Relaxed surfaces of ScNb2O6 (P21/c)

Miller indices refer to the conventional cell with roughly a = 7.9 Å, b = 4.8 Å, c = 5.7 Å, beta = 94.2°. A slab's termination, or an adsorbate's site, needn't be the most stable one. Unless it was free, the lattice is the bulk crystal's, which may come from another functional.

A (11-1) slab with O added as an adsorbate (12 Nb, 37 O and 6 Sc atoms), relaxed in RPBE with the first 36 atoms held:
55
Lattice="7.5374 0 0 -3.592 8.608 0 0 0 24.4645" pbc="T T F"
O 5.208 2.877 6.141
O 0.071 8.541 6.138
O -1.179 5.701 6.323
O 3.811 5.142 7.229
O 1.4 6.229 7.18
O 6.323 0.398 7.308
Nb 5.766 4.138 7.292
Nb -0.526 7.283 7.286
O -2.452 7.931 7.296
O 2.5 2.445 7.384
O 0.163 3.491 7.408
Sc 4.395 1.412 7.471
Nb 3.22 7.129 7.53
Sc 0.648 1.397 7.709
Nb 2.003 4.322 7.721
O 5.154 2.978 8.806
O 0.016 8.473 8.786
O -1.04 5.714 8.985
O 3.27 7.145 9.406
O 2.028 4.382 9.577
O 0.555 1.355 9.655
Nb -1 5.685 10.844
O 5.533 0.661 10.94
O 3.173 1.923 10.878
Sc 1.297 2.86 10.982
Sc 5.065 2.86 10.982
O 4.598 5.06 11.025
Nb 2.764 5.886 11.013
O 0.786 6.712 10.974
O -1.785 7.617 10.99
Nb 3.774 8.443 10.952
Nb 3.593 0.036 11.121
O -0.58 3.798 11.086
O 2.038 4.366 12.31
O 0.565 1.339 12.387
O 3.269 7.184 12.559
O 3.633 0.003 12.956
O 4.974 2.747 13.128
O -1.015 5.846 13.137
Nb 0.565 1.408 14.24
Sc 1.975 4.328 14.25
O 2.441 2.196 14.532
Sc 5.696 4.311 14.493
O 6.364 0.618 14.624
Nb 4.367 1.572 14.643
O 0.103 3.252 14.588
O 1.422 6.346 14.636
Nb -0.45 7.023 14.635
O 3.801 5.224 14.678
O -2.397 8.153 14.682
Nb 3.327 7.113 15.001
O 0.208 8.606 15.589
O 4.951 2.808 15.799
O -1.112 5.807 15.784
O 3.268 7.213 16.71

A (11-1) slab (12 Nb, 36 O and 6 Sc atoms), relaxed in RPBE with the first 36 atoms held:
54
Lattice="7.5374 0 0 -3.592 8.608 0 0 0 24.4645" pbc="T T F"
O 5.208 2.877 6.141
O 0.071 8.541 6.138
O -1.179 5.701 6.323
O 3.811 5.142 7.229
O 1.4 6.229 7.18
O 6.323 0.398 7.308
Nb 5.766 4.138 7.292
Nb -0.526 7.283 7.286
O -2.452 7.931 7.296
O 2.5 2.445 7.384
O 0.163 3.491 7.408
Sc 4.395 1.412 7.471
Nb 3.22 7.129 7.53
Sc 0.648 1.397 7.709
Nb 2.003 4.322 7.721
O 5.154 2.978 8.806
O 0.016 8.473 8.786
O -1.04 5.714 8.985
O 3.27 7.145 9.406
O 2.028 4.382 9.577
O 0.555 1.355 9.655
Nb -1 5.685 10.844
O 5.533 0.661 10.94
O 3.173 1.923 10.878
Sc 1.297 2.86 10.982
Sc 5.065 2.86 10.982
O 4.598 5.06 11.025
Nb 2.764 5.886 11.013
O 0.786 6.712 10.974
O -1.785 7.617 10.99
Nb 3.774 8.443 10.952
Nb 3.593 0.036 11.121
O -0.58 3.798 11.086
O 2.038 4.366 12.31
O 0.565 1.339 12.387
O 3.269 7.184 12.559
O 3.632 0.007 12.979
O 4.977 2.745 13.159
O -1.018 5.856 13.178
Nb 0.592 1.402 14.243
Sc 1.945 4.325 14.256
Nb 3.317 7.201 14.435
Sc 5.735 4.313 14.492
O 2.43 2.23 14.556
O 0.093 3.277 14.58
O 6.32 0.581 14.737
Nb 4.367 1.585 14.674
O 3.806 5.324 14.657
O 1.452 6.4 14.666
Nb -0.475 7.05 14.678
O -2.399 8.101 14.783
O 3.771 0.022 15.642
O 4.923 2.847 15.825
O -1.071 5.792 15.826

A (11-1) slab with Cl added as an adsorbate (1 Cl, 12 Nb, 36 O and 6 Sc atoms), relaxed in RPBE with the first 36 atoms held:
55
Lattice="7.5374 0 0 -3.592 8.608 0 0 0 24.4645" pbc="T T F"
O 5.208 2.877 6.141
O 0.071 8.541 6.138
O -1.179 5.701 6.323
O 3.811 5.142 7.229
O 1.4 6.229 7.18
O 6.323 0.398 7.308
Nb 5.766 4.138 7.292
Nb -0.526 7.283 7.286
O -2.452 7.931 7.296
O 2.5 2.445 7.384
O 0.163 3.491 7.408
Sc 4.395 1.412 7.471
Nb 3.22 7.129 7.53
Sc 0.648 1.397 7.709
Nb 2.003 4.322 7.721
O 5.154 2.978 8.806
O 0.016 8.473 8.786
O -1.04 5.714 8.985
O 3.27 7.145 9.406
O 2.028 4.382 9.577
O 0.555 1.355 9.655
Nb -1 5.685 10.844
O 5.533 0.661 10.94
O 3.173 1.923 10.878
Sc 1.297 2.86 10.982
Sc 5.065 2.86 10.982
O 4.598 5.06 11.025
Nb 2.764 5.886 11.013
O 0.786 6.712 10.974
O -1.785 7.617 10.99
Nb 3.774 8.443 10.952
Nb 3.593 0.036 11.121
O -0.58 3.798 11.086
O 2.038 4.366 12.31
O 0.565 1.339 12.387
O 3.269 7.184 12.559
O 3.645 0.003 12.968
O 4.968 2.746 13.126
O -1.03 5.822 13.136
Nb 0.563 1.38 14.232
Sc 1.939 4.263 14.232
O 6.336 0.587 14.523
O 2.431 2.177 14.526
Sc 5.741 4.257 14.455
Nb 4.363 1.537 14.626
O 0.099 3.24 14.577
O 3.805 5.244 14.575
O 1.417 6.331 14.563
Nb -0.542 7.036 14.624
Nb 3.242 7.051 14.622
O -2.409 8.09 14.573
O 0.188 8.579 15.588
O 4.947 2.792 15.774
O -1.098 5.773 15.775
Cl 3.28 7.309 16.981

A (11-1) slab with N added as an adsorbate (1 N, 12 Nb, 36 O and 6 Sc atoms), relaxed in RPBE with the first 36 atoms held:
55
Lattice="7.5374 0 0 -3.592 8.608 0 0 0 24.4645" pbc="T T F"
O 5.208 2.877 6.141
O 0.071 8.541 6.138
O -1.179 5.701 6.323
O 3.811 5.142 7.229
O 1.4 6.229 7.18
O 6.323 0.398 7.308
Nb 5.766 4.138 7.292
Nb -0.526 7.283 7.286
O -2.452 7.931 7.296
O 2.5 2.445 7.384
O 0.163 3.491 7.408
Sc 4.395 1.412 7.471
Nb 3.22 7.129 7.53
Sc 0.648 1.397 7.709
Nb 2.003 4.322 7.721
O 5.154 2.978 8.806
O 0.016 8.473 8.786
O -1.04 5.714 8.985
O 3.27 7.145 9.406
O 2.028 4.382 9.577
O 0.555 1.355 9.655
Nb -1 5.685 10.844
O 5.533 0.661 10.94
O 3.173 1.923 10.878
Sc 1.297 2.86 10.982
Sc 5.065 2.86 10.982
O 4.598 5.06 11.025
Nb 2.764 5.886 11.013
O 0.786 6.712 10.974
O -1.785 7.617 10.99
Nb 3.774 8.443 10.952
Nb 3.593 0.036 11.121
O -0.58 3.798 11.086
O 2.038 4.366 12.31
O 0.565 1.339 12.387
O 3.269 7.184 12.559
O 0.053 8.601 12.922
O 4.996 2.726 13.088
O -1.016 5.862 13.07
Nb 0.583 1.402 14.272
Sc 2 4.327 14.303
O 2.482 2.202 14.516
Sc 5.671 4.327 14.501
O 6.39 0.649 14.643
O 0.129 3.252 14.616
Nb -0.422 7.014 14.634
Nb 4.399 1.577 14.654
O 3.803 5.149 14.681
O 1.393 6.316 14.651
O -2.33 8.213 14.712
Nb 3.358 7.121 15.127
O 0.246 8.604 15.568
O 4.982 2.803 15.807
O -1.138 5.811 15.76
N 3.287 7.166 16.82

A (11-1) slab with N added as an adsorbate (1 N, 12 Nb, 36 O and 6 Sc atoms), relaxed in RPBE with the first 36 atoms held:
55
Lattice="7.5374 0 0 -3.592 8.608 0 0 0 24.4645" pbc="T T F"
O 5.208 2.877 6.141
O 0.071 8.541 6.138
O -1.179 5.701 6.323
O 3.811 5.142 7.229
O 1.4 6.229 7.18
O 6.323 0.398 7.308
Nb 5.766 4.138 7.292
Nb -0.526 7.283 7.286
O -2.452 7.931 7.296
O 2.5 2.445 7.384
O 0.163 3.491 7.408
Sc 4.395 1.412 7.471
Nb 3.22 7.129 7.53
Sc 0.648 1.397 7.709
Nb 2.003 4.322 7.721
O 5.154 2.978 8.806
O 0.016 8.473 8.786
O -1.04 5.714 8.985
O 3.27 7.145 9.406
O 2.028 4.382 9.577
O 0.555 1.355 9.655
Nb -1 5.685 10.844
O 5.533 0.661 10.94
O 3.173 1.923 10.878
Sc 1.297 2.86 10.982
Sc 5.065 2.86 10.982
O 4.598 5.06 11.025
Nb 2.764 5.886 11.013
O 0.786 6.712 10.974
O -1.785 7.617 10.99
Nb 3.774 8.443 10.952
Nb 3.593 0.036 11.121
O -0.58 3.798 11.086
O 2.038 4.366 12.31
O 0.565 1.339 12.387
O 3.269 7.184 12.559
O 3.652 0.021 12.899
O 4.846 2.909 13.039
O -0.907 5.747 12.989
O 6.067 0.626 13.997
O -2.249 7.916 14.035
Sc 1.961 4.34 14.297
Nb 0.561 1.373 14.436
Nb 4.408 1.535 14.538
O 2.401 2.204 14.516
Sc 5.699 4.294 14.466
Nb -0.546 7.069 14.54
O 0.082 3.263 14.624
O 1.471 6.426 14.621
Nb 3.314 7.286 14.645
O 3.803 5.368 14.764
O 3.717 0.01 15.518
O 4.994 2.774 15.71
O -1.11 5.818 15.703
N -0.024 0.09 15.824

A (11-1) slab with H added as an adsorbate (1 H, 12 Nb, 36 O and 6 Sc atoms), relaxed in RPBE with the first 36 atoms held:
55
Lattice="7.5374 0 0 -3.592 8.608 0 0 0 24.4645" pbc="T T F"
O 5.208 2.877 6.141
O 0.071 8.541 6.138
O -1.179 5.701 6.323
O 3.811 5.142 7.229
O 1.4 6.229 7.18
O 6.323 0.398 7.308
Nb 5.766 4.138 7.292
Nb -0.526 7.283 7.286
O -2.452 7.931 7.296
O 2.5 2.445 7.384
O 0.163 3.491 7.408
Sc 4.395 1.412 7.471
Nb 3.22 7.129 7.53
Sc 0.648 1.397 7.709
Nb 2.003 4.322 7.721
O 5.154 2.978 8.806
O 0.016 8.473 8.786
O -1.04 5.714 8.985
O 3.27 7.145 9.406
O 2.028 4.382 9.577
O 0.555 1.355 9.655
Nb -1 5.685 10.844
O 5.533 0.661 10.94
O 3.173 1.923 10.878
Sc 1.297 2.86 10.982
Sc 5.065 2.86 10.982
O 4.598 5.06 11.025
Nb 2.764 5.886 11.013
O 0.786 6.712 10.974
O -1.785 7.617 10.99
Nb 3.774 8.443 10.952
Nb 3.593 0.036 11.121
O -0.58 3.798 11.086
O 2.038 4.366 12.31
O 0.565 1.339 12.387
O 3.269 7.184 12.559
O 0.046 8.6 12.972
O 4.944 2.74 13.142
O -1.059 5.804 13.171
Nb 0.51 1.326 14.232
Sc 1.92 4.174 14.236
O 6.296 0.554 14.504
O 2.407 2.129 14.54
Sc 5.717 4.207 14.495
Nb 4.33 1.495 14.623
O 0.077 3.197 14.605
O 1.356 6.239 14.644
Nb 3.11 6.952 14.567
O -2.419 8.076 14.591
O 3.764 5.187 14.666
Nb -0.666 7.028 14.654
O 0.183 8.531 15.596
O 4.928 2.739 15.787
O -1.174 5.761 15.818
H 3.35 7.475 16.269

A (11-1) slab with H added as an adsorbate (1 H, 12 Nb, 36 O and 6 Sc atoms), relaxed in RPBE with the first 36 atoms held:
55
Lattice="7.5374 0 0 -3.592 8.608 0 0 0 24.4645" pbc="T T F"
O 5.208 2.877 6.141
O 0.071 8.541 6.138
O -1.179 5.701 6.323
O 3.811 5.142 7.229
O 1.4 6.229 7.18
O 6.323 0.398 7.308
Nb 5.766 4.138 7.292
Nb -0.526 7.283 7.286
O -2.452 7.931 7.296
O 2.5 2.445 7.384
O 0.163 3.491 7.408
Sc 4.395 1.412 7.471
Nb 3.22 7.129 7.53
Sc 0.648 1.397 7.709
Nb 2.003 4.322 7.721
O 5.154 2.978 8.806
O 0.016 8.473 8.786
O -1.04 5.714 8.985
O 3.27 7.145 9.406
O 2.028 4.382 9.577
O 0.555 1.355 9.655
Nb -1 5.685 10.844
O 5.533 0.661 10.94
O 3.173 1.923 10.878
Sc 1.297 2.86 10.982
Sc 5.065 2.86 10.982
O 4.598 5.06 11.025
Nb 2.764 5.886 11.013
O 0.786 6.712 10.974
O -1.785 7.617 10.99
Nb 3.774 8.443 10.952
Nb 3.593 0.036 11.121
O -0.58 3.798 11.086
O 2.038 4.366 12.31
O 0.565 1.339 12.387
O 3.269 7.184 12.559
O 0.02 8.567 13.035
O 4.952 2.771 13.192
O -1.01 5.896 13.207
Nb 0.587 1.361 14.249
Sc 1.934 4.344 14.266
Sc -1.792 4.361 14.435
Nb 3.299 7.279 14.436
O 0.075 3.282 14.545
O 2.438 2.243 14.614
Nb -0.417 7.242 14.564
Nb 4.381 1.683 14.739
O 3.807 5.364 14.676
O 1.407 6.398 14.705
O 6.267 0.631 14.808
O -2.4 8.013 14.882
O 3.754 0.073 15.694
O 4.929 2.95 15.873
O -1.026 5.767 15.92
H -1.658 6.017 16.612

A (11-1) slab with OH added as an adsorbate (1 H, 12 Nb, 37 O and 6 Sc atoms), relaxed in RPBE with the first 36 atoms held:
56
Lattice="7.5374 0 0 -3.592 8.608 0 0 0 24.4645" pbc="T T F"
O 5.208 2.877 6.141
O 0.071 8.541 6.138
O -1.179 5.701 6.323
O 3.811 5.142 7.229
O 1.4 6.229 7.18
O 6.323 0.398 7.308
Nb 5.766 4.138 7.292
Nb -0.526 7.283 7.286
O -2.452 7.931 7.296
O 2.5 2.445 7.384
O 0.163 3.491 7.408
Sc 4.395 1.412 7.471
Nb 3.22 7.129 7.53
Sc 0.648 1.397 7.709
Nb 2.003 4.322 7.721
O 5.154 2.978 8.806
O 0.016 8.473 8.786
O -1.04 5.714 8.985
O 3.27 7.145 9.406
O 2.028 4.382 9.577
O 0.555 1.355 9.655
Nb -1 5.685 10.844
O 5.533 0.661 10.94
O 3.173 1.923 10.878
Sc 1.297 2.86 10.982
Sc 5.065 2.86 10.982
O 4.598 5.06 11.025
Nb 2.764 5.886 11.013
O 0.786 6.712 10.974
O -1.785 7.617 10.99
Nb 3.774 8.443 10.952
Nb 3.593 0.036 11.121
O -0.58 3.798 11.086
O 2.038 4.366 12.31
O 0.565 1.339 12.387
O 3.269 7.184 12.559
O 3.636 0.009 12.977
O 4.964 2.757 13.134
O -1.04 5.825 13.144
Nb 0.559 1.386 14.229
Sc 1.94 4.275 14.228
O 6.335 0.612 14.523
O 2.435 2.18 14.542
Sc 5.741 4.261 14.464
O 1.414 6.327 14.525
Nb 4.355 1.546 14.621
O 0.101 3.247 14.587
O 3.811 5.235 14.619
Nb -0.52 7.033 14.618
Nb 3.266 7.057 14.644
O -2.406 8.091 14.604
O 0.219 8.57 15.606
O 4.954 2.784 15.786
O -1.089 5.787 15.785
O 3.126 7.331 16.545
H 2.478 7.856 17.041
